Relaxed structures: Pnma Co2Si(100) on P-1 CaGe2O5(10-1)

3 cells of Co2Si(100) on 2 of CaGe2O5(10-1), with [011] along [101]; the film is strained by +3.4% and −1.4% in the plane and −0.4% along its normal. The learned potential PET-MAD placed the film on the substrate, for up to three pairs of terminations. DFT then relaxed up to 6 Å on each side of the interface, with the rest of the substrate held and the rest of the film rigid, and the same atoms of each slab alone.

The strained slab of Pnma Co2Si(100) alone (60 Co and 30 Si atoms), relaxed in r2SCAN+rVV10:
90
Lattice="-3.3501 7.0681 0 -7.7013 -7.0681 0 0 0 24" pbc="T T F"
Co -8.959 -2.549 6.549
Co -5.282 -2.557 6.552
Co -4.95 4.503 6.557
Co -7.305 -6.225 6.8
Co -6.97 0.846 6.799
Co -3.285 0.844 6.799
Si -7.082 -1.417 7.335
Si -3.4 -1.419 7.332
Si -3.064 5.646 7.332
Si -8.757 2.014 7.542
Si -5.072 2.017 7.535
Co -7.207 -3.765 7.616
Si -1.389 2.011 7.552
Co -6.873 3.305 7.617
Co -3.187 3.303 7.617
Co -8.893 -0.296 8.073
Co -5.207 -0.296 8.072
Co -1.525 -0.305 8.07
Co -9.03 -2.694 8.788
Co -5.348 -2.695 8.789
Co -5.014 4.37 8.791
Co -7.286 -5.795 9.074
Co -6.954 1.274 9.072
Co -3.269 1.272 9.072
Co -7.074 -1.166 9.714
Co -3.391 -1.169 9.713
Co -3.056 5.901 9.713
Si -7.21 -3.505 9.9
Si -6.877 3.56 9.9
Si -3.192 3.562 9.9
Si -8.881 0.044 10.313
Si -5.197 0.044 10.312
Si -1.513 0.043 10.311
Co -5.404 -4.715 10.475
Co -5.069 2.353 10.475
Co -1.385 2.352 10.473
Co -8.954 -2.245 11.111
Co -5.271 -2.245 11.112
Co -4.937 4.823 11.113
Co -7.356 -6.271 11.472
Co -7.022 0.798 11.472
Co -3.338 0.797 11.472
Co -7.228 -3.808 12.127
Co -6.894 3.26 12.127
Co -3.211 3.26 12.127
Si -7.099 -1.481 12.243
Si -3.416 -1.481 12.243
Si -3.082 5.587 12.243
Si -8.772 2.055 12.732
Si -5.088 2.055 12.732
Si -1.405 2.055 12.732
Co -8.902 -0.281 12.869
Co -5.219 -0.281 12.869
Co -1.535 -0.281 12.869
Co -9.036 -2.698 13.49
Co -5.352 -2.698 13.49
Co -5.018 4.37 13.49
Co -7.289 -5.82 13.858
Co -6.955 1.248 13.858
Co -3.271 1.248 13.858
Co -7.087 -1.163 14.521
Co -3.403 -1.163 14.521
Co -3.069 5.905 14.521
Si -7.214 -3.496 14.557
Si -6.88 3.572 14.557
Si -3.196 3.572 14.557
Co -5.41 -4.702 15.147
Co -5.077 2.366 15.147
Co -1.393 2.366 15.147
Si -8.889 0.002 15.154
Si -5.205 0.001 15.154
Si -1.522 0.001 15.154
Co -8.985 -2.323 15.916
Co -5.301 -2.323 15.916
Co -4.968 4.745 15.916
Co -7.35 -6.163 16.269
Co -7.016 0.905 16.269
Co -3.332 0.905 16.269
Co -7.235 -3.818 16.763
Co -6.902 3.25 16.763
Co -3.218 3.25 16.763
Si -7.11 -1.439 16.905
Si -3.426 -1.439 16.905
Si -3.093 5.629 16.905
Si -8.788 2.005 17.36
Si -5.104 2.005 17.36
Si -1.42 2.005 17.36
Co -8.913 -0.246 17.465
Co -5.229 -0.246 17.465
Co -1.545 -0.246 17.465

The interface (16 Ca, 60 Co, 32 Ge, 80 O and 30 Si atoms), relaxed in r2SCAN+rVV10:
218
Lattice="-3.3501 7.0681 0 -7.7013 -7.0681 0 0 0 44.8" pbc="T T F"
O -6.932 -1.487 7.125
O -4.756 5.581 7.125
O -9.819 -1.219 7.243
O -4.294 -1.219 7.243
O -8.141 1.127 7.288
O -2.615 1.127 7.288
Ge -8.281 -0.581 7.769
Ge -2.756 -0.581 7.769
O -7.661 -4.019 7.976
O -5.486 3.049 7.976
Ge -5.595 -2.032 8.122
Ge -6.961 2.234 8.096
Ge -1.435 2.234 8.096
Ge -3.419 5.036 8.122
O -4.898 -3.623 8.653
O -2.722 3.445 8.653
O -6.331 1.014 9.251
O -0.805 1.014 9.251
O -8.501 -0.567 9.537
O -2.975 -0.567 9.537
Ca -6.447 -5.142 9.789
O -6.019 -1.578 9.772
Ca -4.272 1.926 9.789
O -3.844 5.49 9.772
Ge -6.963 -0.096 10.544
Ge -1.437 -0.096 10.544
Ca -9.713 -1.927 11.064
Ca -4.187 -1.927 11.064
O -7.961 1.228 11.314
O -2.435 1.228 11.314
O -7.443 -6.824 11.384
O -5.267 0.244 11.384
O -5.704 -3.63 11.787
O -3.528 3.438 11.787
O -8.546 -3.821 11.919
O -6.37 3.247 11.919
O -7.536 -1.268 11.986
O -2.011 -1.268 11.986
Ge -7.147 -2.923 12.468
Ge -4.971 4.145 12.468
Ge -7.815 2.271 12.789
Ge -2.289 2.271 12.789
Ge -7.308 -6.671 13.109
Ge -5.132 0.397 13.109
O -10.284 -1.247 13.641
O -4.758 -1.247 13.641
O -9.251 1.302 13.627
O -3.726 1.302 13.627
O -6.57 1.145 13.769
O -1.044 1.145 13.769
O -7.01 -2.786 14.213
O -4.835 4.282 14.213
O -4.413 -3.752 14.282
O -2.238 3.316 14.282
Ca -8.066 -0.537 14.598
Ca -2.541 -0.537 14.598
Ge -5.347 -2.424 15.101
Ge -3.171 4.644 15.101
Ca -8.153 -4.311 15.604
Ca -5.977 2.757 15.604
O -6.28 -1.095 15.92
O -4.105 5.973 15.92
O -9.209 -2.061 15.99
O -3.683 -2.061 15.99
O -7.474 1.075 16.434
O -1.948 1.075 16.434
O -6.968 -6.15 16.575
O -5.935 -3.601 16.562
O -4.792 0.918 16.575
O -3.76 3.467 16.562
Ge -8.911 1.823 17.093
Ge -3.386 1.823 17.093
Ge -6.229 -0.051 17.414
Ge -0.703 -0.051 17.414
Ge -9.072 -1.925 17.735
Ge -3.547 -1.925 17.735
O -8.698 -3.569 18.266
O -7.666 -1.02 18.253
O -2.14 -1.02 18.253
O -6.523 3.499 18.266
O -4.984 -1.177 18.394
O -2.809 5.891 18.394
O -8.775 1.96 18.838
O -3.249 1.96 18.838
O -6.178 0.993 18.907
O -0.652 0.993 18.907
Ca -6.481 -2.859 19.223
Ca -4.305 4.209 19.223
Ge -7.12 2.33 19.72
Ge -1.59 2.308 19.724
Ca -9.896 0.416 20.239
Ca -4.388 0.398 20.216
O -5.543 2.867 20.537
O -7.64 -4.34 20.629
O -4.765 -3.47 20.607
O -2.561 3.596 20.591
O -5.91 -1.326 21.132
O -2.113 1.1 21.122
O -3.703 5.785 21.089
O -7.659 1.089 21.198
O -8.757 -1.44 21.31
O -3.213 -1.442 21.312
Ge -1.791 -0.508 21.694
Ge -7.323 -0.532 21.784
Ge -4.678 -2.426 22.104
Ge -2.516 4.611 22.083
O -4.715 1.103 22.339
Ge -5.334 2.702 22.261
Ge -7.49 -4.249 22.368
O -6.938 -5.916 22.723
O -6.133 -3.346 23.021
O -6.785 3.432 23.031
O -4.062 3.739 22.957
O -9 -3.658 23.078
O -1.575 -0.244 23.45
O -10.203 -1.454 23.614
O -4.524 -1.348 23.647
O -7.253 -0.475 23.552
Ca -3.085 1.643 23.889
Ge -10.872 0.147 24.125
Ca -8.034 1.783 24.08
Ca -2.517 -2.042 24.513
Ge -5.716 -0.456 24.718
O -5.641 1.388 24.651
Ca -8.353 -2.111 24.841
O -8.204 -5.544 25.131
O -9.412 0.19 25.289
O -3.091 0.13 25.784
Co -6.647 -5.407 26.389
Co -5.917 1.598 26.505
Co -1.922 1.575 26.511
Co -6.051 -0.89 26.937
Co -9.806 -0.899 27.027
Si -6.166 -3.224 27.119
Co -2.192 -0.99 27.151
Si -5.8 3.801 27.209
Si -2.195 3.821 27.208
Si -4.086 0.242 27.254
Si -7.841 0.246 27.611
Si -0.45 0.251 27.833
Co -4.001 2.488 27.825
Co -7.757 2.551 27.763
Co -8.045 -4.4 27.933
Co -7.939 -2.079 28.31
Co -4.247 -2.096 28.275
Co -3.905 4.902 28.385
Co -5.941 1.006 28.773
Co -2.334 1.038 28.808
Co -9.633 1.104 28.773
Co -6.156 -3.55 29.416
Si -6.051 -1.239 29.443
Co -5.855 3.447 29.431
Si -2.396 -1.28 29.495
Si -9.744 -1.249 29.454
Co -2.188 3.468 29.485
Si -7.724 2.259 30.005
Si -8.055 -4.791 30.107
Co -7.862 -0.055 30.115
Co -0.497 -0.068 30.148
Si -4.059 2.249 30.06
Co -4.18 -0.069 30.154
Co -7.981 -2.481 30.733
Co -4.292 -2.489 30.733
Co -3.994 4.564 30.759
Co -6.217 -5.57 31.169
Co -5.918 1.487 31.174
Co -2.228 1.482 31.183
Co -9.722 -0.952 31.75
Co -6.038 -0.961 31.755
Co -2.349 -0.95 31.773
Si -6.166 -3.278 31.901
Si -5.832 3.79 31.901
Si -2.149 3.79 31.901
Si -7.841 0.256 32.407
Si -4.157 0.256 32.407
Si -0.474 0.256 32.407
Co -8.046 -4.485 32.523
Co -7.713 2.583 32.523
Co -4.029 2.583 32.523
Co -7.912 -2.058 33.128
Co -4.228 -2.058 33.128
Co -3.895 5.011 33.128
Co -9.657 1.062 33.535
Co -5.973 1.062 33.535
Co -2.289 1.062 33.535
Co -6.186 -3.593 34.186
Si -9.733 -1.256 34.207
Si -6.049 -1.256 34.207
Si -2.366 -1.256 34.207
Co -5.853 3.475 34.186
Co -2.169 3.475 34.186
Si -8.073 -4.819 34.786
Co -7.858 -0.079 34.839
Co -4.174 -0.079 34.839
Co -0.49 -0.079 34.839
Si -7.739 2.249 34.786
Si -4.055 2.249 34.786
Co -7.983 -2.503 35.485
Co -4.3 -2.503 35.485
Co -3.966 4.565 35.485
Co -6.258 -5.671 35.97
Co -5.924 1.397 35.97
Co -2.24 1.397 35.97
Co -9.728 -0.969 36.443
Co -6.044 -0.969 36.443
Co -2.361 -0.969 36.443
Si -6.165 -3.26 36.781
Si -5.832 3.808 36.781
Si -2.148 3.808 36.781
Co -8.044 -4.495 37.106
Si -7.849 0.264 37.122
Si -4.165 0.264 37.122
Si -0.481 0.264 37.122
Co -7.71 2.573 37.106
Co -4.026 2.573 37.106
Co -7.941 -2.028 37.684
Co -4.258 -2.028 37.684
Co -3.924 5.04 37.684

The strained slab of Pnma Co2Si(100) alone (60 Co and 30 Si atoms), relaxed in r2SCAN+rVV10:
90
Lattice="-3.3501 7.0681 0 -7.7013 -7.0681 0 0 0 25.6" pbc="T T F"
Co -6.248 -5.462 7.257
Co -5.914 1.606 7.257
Co -2.23 1.606 7.257
Si -6.155 -3.181 7.812
Co -9.716 -0.859 7.828
Co -6.033 -0.859 7.828
Co -2.349 -0.859 7.828
Si -5.822 3.887 7.812
Si -2.138 3.887 7.812
Si -7.84 0.332 8.188
Si -4.156 0.332 8.188
Si -0.472 0.332 8.188
Co -8.036 -4.441 8.505
Co -7.703 2.627 8.505
Co -4.019 2.627 8.504
Co -7.925 -2.091 8.972
Co -4.242 -2.09 8.972
Co -3.908 4.978 8.971
Co -9.651 1.116 9.461
Co -5.967 1.116 9.461
Co -2.283 1.116 9.461
Co -6.178 -3.546 10.098
Si -9.74 -1.213 10.135
Si -6.056 -1.213 10.135
Si -2.372 -1.214 10.135
Co -5.845 3.522 10.098
Co -2.161 3.522 10.098
Si -8.056 -4.737 10.729
Si -7.723 2.331 10.729
Si -4.039 2.331 10.729
Co -7.854 0 10.761
Co -4.17 0 10.761
Co -0.486 0 10.761
Co -7.981 -2.424 11.387
Co -4.297 -2.424 11.387
Co -3.964 4.644 11.387
Co -6.229 -5.513 11.831
Co -5.896 1.555 11.831
Co -2.212 1.555 11.831
Co -9.712 -0.884 12.413
Co -6.028 -0.884 12.413
Co -2.345 -0.884 12.413
Si -6.157 -3.211 12.552
Si -5.824 3.857 12.552
Si -2.14 3.857 12.552
Si -7.832 0.323 13.057
Si -4.149 0.324 13.057
Si -0.465 0.324 13.057
Co -8.038 -4.418 13.173
Co -7.704 2.65 13.173
Co -4.02 2.65 13.173
Co -7.903 -1.99 13.778
Co -4.22 -1.99 13.778
Co -3.886 5.078 13.778
Co -9.648 1.129 14.185
Co -5.964 1.129 14.185
Co -2.28 1.129 14.185
Co -6.178 -3.526 14.836
Co -5.844 3.542 14.836
Co -2.16 3.542 14.836
Si -9.724 -1.188 14.857
Si -6.041 -1.188 14.857
Si -2.357 -1.188 14.857
Si -8.064 -4.751 15.436
Si -7.73 2.317 15.436
Si -4.047 2.317 15.436
Co -7.849 -0.011 15.489
Co -4.165 -0.011 15.489
Co -0.481 -0.011 15.489
Co -7.974 -2.435 16.135
Co -4.291 -2.435 16.135
Co -3.957 4.633 16.135
Co -6.249 -5.604 16.62
Co -5.915 1.464 16.62
Co -2.232 1.464 16.62
Co -9.719 -0.902 17.093
Co -6.036 -0.902 17.093
Co -2.352 -0.902 17.093
Si -6.156 -3.192 17.431
Si -5.823 3.876 17.431
Si -2.139 3.876 17.431
Co -8.035 -4.428 17.756
Si -7.84 0.332 17.772
Si -4.156 0.332 17.772
Si -0.473 0.332 17.772
Co -7.701 2.64 17.756
Co -4.018 2.64 17.756
Co -7.933 -1.961 18.334
Co -4.249 -1.961 18.334
Co -3.915 5.107 18.334

The interface (16 Ca, 60 Co, 32 Ge, 80 O and 30 Si atoms), relaxed in r2SCAN+rVV10:
218
Lattice="-3.3501 7.0681 0 -7.7013 -7.0681 0 0 0 44.8" pbc="T T F"
O -6.923 -5.094 7.164
O -4.748 1.974 7.164
O -7.835 0.738 7.368
O -2.309 0.738 7.368
Ca -7.86 -3.147 7.685
Ca -5.684 3.921 7.685
Ge -8.792 1.95 8.145
Ge -3.266 1.95 8.145
Ca -5.926 0.457 8.383
Ca -0.4 0.457 8.383
O -5.967 -3.442 8.763
O -3.791 3.626 8.763
O -6.898 2.581 8.935
O -1.372 2.581 8.935
O -7.308 -1.345 9.301
O -1.782 -1.345 9.301
O -10.135 -1.432 9.404
O -4.609 -1.432 9.404
O -9.219 1.094 9.741
O -3.694 1.094 9.741
Ge -8.737 -0.596 10.023
Ge -3.211 -0.596 10.023
Ge -5.997 -2.437 10.304
Ge -3.821 4.631 10.304
Ge -8.875 -4.336 10.659
Ge -6.7 2.732 10.659
O -7.423 -3.458 11.112
O -5.247 3.61 11.112
O -6.378 1.099 11.222
O -0.852 1.099 11.222
O -4.76 -3.534 11.31
O -2.585 3.534 11.31
O -5.973 -1.397 11.793
O -8.57 -0.533 11.762
O -3.044 -0.534 11.762
O -3.797 5.671 11.793
Ca -6.291 -5.282 12.132
Ca -4.116 1.787 12.132
Ge -6.932 -0.102 12.644
Ge -1.407 -0.102 12.644
Ca -9.739 -1.989 13.147
Ca -4.213 -1.989 13.147
O -7.445 -6.807 13.533
O -5.269 0.261 13.533
O -7.866 1.227 13.463
O -2.34 1.227 13.463
O -5.709 -3.67 13.977
O -3.534 3.397 13.977
O -8.553 -3.828 14.118
O -7.521 -1.279 14.104
O -1.995 -1.279 14.104
O -6.378 3.24 14.118
Ge -7.147 -2.923 14.636
Ge -4.971 4.145 14.636
Ge -7.815 2.271 14.957
Ge -2.289 2.271 14.957
Ge -7.308 -6.671 15.277
Ge -5.132 0.397 15.277
O -10.284 -1.247 15.809
O -4.758 -1.247 15.809
O -9.251 1.302 15.795
O -3.726 1.302 15.795
O -6.57 1.145 15.937
O -1.044 1.145 15.937
O -7.01 -2.786 16.381
O -4.835 4.282 16.381
O -4.413 -3.752 16.45
O -2.238 3.316 16.45
Ca -8.066 -0.537 16.766
Ca -2.541 -0.537 16.766
Ge -5.347 -2.424 17.269
Ge -3.171 4.644 17.269
Ca -8.153 -4.311 17.772
Ca -5.977 2.757 17.772
O -6.28 -1.095 18.088
O -4.105 5.973 18.088
O -9.209 -2.061 18.158
O -3.683 -2.061 18.158
O -7.474 1.075 18.602
O -1.948 1.075 18.602
O -6.968 -6.15 18.743
O -5.935 -3.601 18.729
O -4.792 0.918 18.743
O -3.76 3.467 18.729
Ge -8.911 1.823 19.261
Ge -3.386 1.823 19.261
Ge -6.229 -0.051 19.582
Ge -0.703 -0.051 19.582
Ge -9.089 -1.926 19.901
Ge -3.559 -1.922 19.901
O -8.707 -3.581 20.38
O -7.674 -1.027 20.422
O -2.151 -1.017 20.416
O -6.54 3.509 20.447
O -4.993 -1.187 20.584
O -2.822 5.88 20.586
O -6.117 1.021 21.039
O -8.78 1.933 21.002
O -3.267 1.956 20.998
O -0.603 1.016 21.053
Ca -6.497 -2.87 21.321
Ca -4.364 4.206 21.339
Ge -7.119 2.242 21.898
Ge -1.602 2.289 21.857
Ca -9.94 0.446 22.496
Ca -4.418 0.428 22.461
O -2.509 3.756 22.558
O -4.718 -3.453 22.66
O -7.693 -4.211 22.765
O -5.446 2.741 22.823
O -7.684 1.031 23.217
O -2.208 1.109 23.21
O -5.985 -1.281 23.451
O -3.85 5.852 23.537
O -3.351 -1.278 23.658
O -8.873 -1.203 23.866
Ge -4.663 -2.462 24.092
Ge -2.509 4.649 24.06
Ge -7.305 -0.326 24.336
Ge -1.908 -0.287 24.325
Ge -7.543 -4.206 24.509
Ge -5.248 2.815 24.566
O -7.235 -5.916 24.741
O -4.999 1.129 25.035
O -9.075 -3.53 25.123
O -6.116 -3.296 25.113
O -3.801 3.732 25.096
O -6.745 3.608 25.156
Co -6.434 0.63 26.309
Co -2.783 0.533 26.373
Co -6.781 -6.22 26.48
Co -2.573 3.404 26.689
Co -6.522 -3.787 27.026
Co -6.354 3.228 27.048
Si -2.82 -1.52 27.226
Si -10.174 -1.415 27.207
Si -6.497 -1.439 27.224
Si -8.152 1.992 27.47
Si -8.484 -4.852 27.618
Si -4.455 2.19 27.617
Co -8.317 -0.215 27.828
Co -4.611 -0.175 27.846
Co -0.934 -0.131 27.751
Co -8.437 -2.599 28.306
Co -4.724 -2.52 28.34
Co -4.333 4.5 28.277
Co -6.329 1.347 28.723
Co -2.651 1.401 28.685
Co -6.665 -5.703 28.776
Si -6.584 -3.407 29.431
Co -10.151 -1.074 29.44
Co -6.474 -1.06 29.45
Co -2.758 -1.059 29.425
Si -6.25 3.666 29.425
Si -2.57 3.651 29.452
Si -4.579 0.134 30.044
Si -8.269 0.151 30.033
Si -0.899 0.151 29.994
Co -8.468 -4.601 30.093
Co -8.133 2.474 30.081
Co -4.454 2.464 30.08
Co -8.34 -2.179 30.721
Co -4.65 -2.168 30.727
Co -4.324 4.888 30.71
Co -6.747 -6.159 31.148
Co -6.408 0.927 31.138
Co -2.716 0.923 31.12
Co -6.612 -3.715 31.729
Co -6.274 3.355 31.722
Co -2.596 3.355 31.735
Si -10.164 -1.386 31.867
Si -6.48 -1.386 31.867
Si -2.796 -1.386 31.867
Si -8.489 -4.92 32.373
Si -8.155 2.148 32.373
Si -4.471 2.148 32.373
Co -8.283 -0.179 32.489
Co -4.599 -0.179 32.489
Co -0.916 -0.179 32.489
Co -8.418 -2.607 33.094
Co -4.734 -2.607 33.094
Co -4.4 4.461 33.094
Co -6.673 -5.726 33.501
Co -6.339 1.342 33.501
Co -2.656 1.342 33.501
Si -6.597 -3.408 34.173
Co -10.143 -1.071 34.152
Co -6.459 -1.071 34.152
Co -2.776 -1.071 34.152
Si -6.263 3.66 34.173
Si -2.579 3.66 34.173
Co -8.472 -4.585 34.805
Si -8.257 0.154 34.752
Si -4.573 0.155 34.752
Si -0.889 0.155 34.752
Co -8.139 2.483 34.805
Co -4.455 2.483 34.805
Co -8.347 -2.161 35.451
Co -4.663 -2.161 35.451
Co -4.329 4.907 35.451
Co -6.722 -6.061 35.936
Co -6.388 1.007 35.936
Co -2.704 1.007 35.936
Co -6.601 -3.695 36.409
Co -6.268 3.373 36.409
Co -2.584 3.373 36.409
Si -10.165 -1.404 36.747
Si -6.481 -1.404 36.747
Si -2.797 -1.404 36.747
Si -8.481 -4.929 37.088
Co -8.286 -0.169 37.072
Co -4.602 -0.169 37.072
Co -0.918 -0.169 37.072
Si -8.147 2.139 37.088
Si -4.463 2.139 37.088
Co -8.389 -2.636 37.65
Co -4.705 -2.636 37.65
Co -4.371 4.432 37.65
